Relaxed structures: Ba3ReO6

In Ba3ReO6, a fraction x of the Ba atoms was replaced by Sr. Every composition used one cell of 10 atoms with 3 of these sites, and the atoms and the lattice relaxed.

Ba3ReO6 (I4/m), spin-polarized, unstable to distortion according to a learned potential, relaxed in PBEsol:
{"group": "I4/m", "cell": {"a": 6.069, "c": 8.874}, "sites": [["Ba", "2a", 0, 0, 0], ["Ba", "4d", 0, 0.5, 0.25], ["O", "4e", 0, 0, 0.2828], ["O", "8h", 0.1407, 0.7182, 0.5], ["Re", "2b", 0, 0, 0.5]]}

Ba2SrReO6 (I4/m), spin-polarized, relaxed in PBEsol:
{"group": "I4/m", "cell": {"a": 5.966, "c": 8.612}, "sites": [["Ba", "4d", 0, 0.5, 0.25], ["O", "4e", 0, 0, 0.2769], ["O", "8h", 0.1695, 0.728, 0.5], ["Re", "2b", 0, 0, 0.5], ["Sr", "2a", 0, 0, 0]]}

BaSr2ReO6 (I4/m), spin-polarized, unstable to distortion according to a learned potential, relaxed in PBEsol:
{"group": "I4/m", "cell": {"a": 5.932, "c": 8.773}, "sites": [["Ba", "2a", 0, 0, 0], ["O", "4e", 0, 0, 0.2799], ["O", "8h", 0.1199, 0.7019, 0.5], ["Re", "2b", 0, 0, 0.5], ["Sr", "4d", 0, 0.5, 0.25]]}

Sr3ReO6 (I4/m), spin-polarized, unstable to distortion according to a learned potential, relaxed in PBEsol:
{"group": "I4/m", "cell": {"a": 5.811, "c": 8.543}, "sites": [["O", "4e", 0, 0, 0.2742], ["O", "8h", 0.1426, 0.7044, 0.5], ["Re", "2b", 0, 0, 0.5], ["Sr", "2a", 0, 0, 0], ["Sr", "4d", 0, 0.5, 0.25]]}
